Relaxed structures: La3Pd2CuAl3

Films of La3Pd2CuAl3 with (10-10) faces were cut to different thicknesses. Each has the bulk's composition, and bare surfaces. Indices refer to the conventional cell of the ordered crystal (P-62m). The in-plane lattice was held at the bulk's, and all atoms relaxed.

La3Pd2CuAl3 (P-62m), relaxed in PBEsol:
{"group": "P-62m", "cell": {"a": 7.229, "c": 4.183}, "sites": [["Al", "3g", 0, 0.7739, 0.5], ["Cu", "1a", 0, 0, 0], ["La", "3f", 0, 0.4176, 0], ["Pd", "2d", "1/3", "2/3", 0.5]]}

The (10-10) surface of La3Pd2CuAl3 (P-62m), 6.3 Å film, relaxed in r2SCAN:
9
Lattice="7.362 0 0 0 4.1867 0 0 0 18.233" pbc="T T F"
La 2.181 0 6.605
Pd 0.063 2.093 7.223
Al 4.502 2.093 7.735
Cu 3.602 0 9.116
La 6.664 0 9.116
Al 2.009 2.093 9.116
Al 4.502 2.093 10.498
Pd 0.063 2.093 11.01
La 2.181 0 11.628

The (10-10) surface of La3Pd2CuAl3 (P-62m), 6.3 Å film, relaxed in PBEsol:
9
Lattice="7.2291 0 0 0 4.1822 0 0 0 18.233" pbc="T T F"
La 2.11 0 6.632
Pd 0.04 2.091 7.23
Al 4.461 2.091 7.724
Cu 3.536 0 9.116
La 6.579 0 9.116
Al 1.964 2.091 9.116
Al 4.461 2.091 10.509
Pd 0.04 2.091 11.003
La 2.11 0 11.601

The (10-10) surface of La3Pd2CuAl3 (P-62m), 12.5 Å film, relaxed in r2SCAN:
18
Lattice="7.362 0 0 0 4.1867 0 0 0 24.4948" pbc="T T F"
La 2.289 0 6.539
Pd 0.128 2.093 7.129
Al 4.493 2.093 7.704
La 6.704 0 8.999
Al 2.03 2.093 9.042
Cu 3.647 0 9.152
Al 4.48 2.093 10.483
Pd 7.289 2.093 11.144
La 2.071 0 11.721
La 5.752 0 12.774
Pd 3.608 2.093 13.351
Al 0.799 2.093 14.012
Cu 7.328 0 15.343
La 3.023 0 15.496
Al 5.711 2.093 15.453
Al 0.812 2.093 16.791
Pd 3.809 2.093 17.366
La 5.97 0 17.956

The (10-10) surface of La3Pd2CuAl3 (P-62m), 12.5 Å film, relaxed in PBEsol:
18
Lattice="7.2291 0 0 0 4.1822 0 0 0 24.4948" pbc="T T F"
La 2.196 0 6.618
Pd 0.081 2.091 7.211
Al 4.458 2.091 7.725
La 6.6 0 9.071
Al 1.978 2.091 9.092
Cu 3.583 0 9.185
Al 4.416 2.091 10.538
Pd 7.17 2.091 11.182
La 2.048 0 11.724
La 5.662 0 12.771
Pd 3.555 2.091 13.313
Al 0.801 2.091 13.957
Cu 7.198 0 15.31
La 2.986 0 15.424
Al 5.593 2.091 15.403
Al 0.844 2.091 16.77
Pd 3.696 2.091 17.284
La 5.811 0 17.877

The (10-10) surface of La3Pd2CuAl3 (P-62m), 18.8 Å film, relaxed in r2SCAN:
27
Lattice="7.362 0 0 0 4.1867 0 0 0 30.7565" pbc="T T F"
La 2.293 0 6.485
Pd 0.143 2.093 7.064
Al 4.494 2.093 7.663
La 6.715 0 8.939
Al 2.035 2.093 8.988
Cu 3.66 0 9.1
Al 4.499 2.093 10.436
Pd 7.33 2.093 11.089
La 2.089 0 11.667
La 5.8 0 12.719
Pd 3.633 2.093 13.256
Al 0.788 2.093 13.97
La 3.053 0 15.378
Cu 7.339 0 15.378
Al 5.717 2.093 15.378
Al 0.788 2.093 16.786
Pd 3.633 2.093 17.501
La 5.8 0 18.037
La 2.089 0 19.09
Pd 7.33 2.093 19.668
Al 4.499 2.093 20.32
Cu 3.66 0 21.656
La 6.715 0 21.817
Al 2.035 2.093 21.769
Al 4.494 2.093 23.094
Pd 0.143 2.093 23.693
La 2.293 0 24.272

The (10-10) surface of La3Pd2CuAl3 (P-62m), 18.8 Å film, relaxed in PBEsol:
27
Lattice="7.2291 0 0 0 4.1822 0 0 0 30.7565" pbc="T T F"
La 2.192 0 6.625
Pd 0.088 2.091 7.206
Al 4.458 2.091 7.736
La 6.608 0 9.071
Al 1.982 2.091 9.096
Cu 3.593 0 9.191
Al 4.434 2.091 10.545
Pd 7.209 2.091 11.187
La 2.067 0 11.73
La 5.701 0 12.767
Pd 3.579 2.091 13.295
Al 0.797 2.091 13.96
La 3.001 0 15.378
Cu 7.211 0 15.378
Al 5.58 2.091 15.378
Al 0.797 2.091 16.796
Pd 3.579 2.091 17.461
La 5.701 0 17.989
La 2.067 0 19.027
Pd 7.209 2.091 19.57
Al 4.434 2.091 20.212
Cu 3.593 0 21.565
La 6.608 0 21.686
Al 1.982 2.091 21.661
Al 4.458 2.091 23.02
Pd 0.088 2.091 23.55
La 2.192 0 24.132
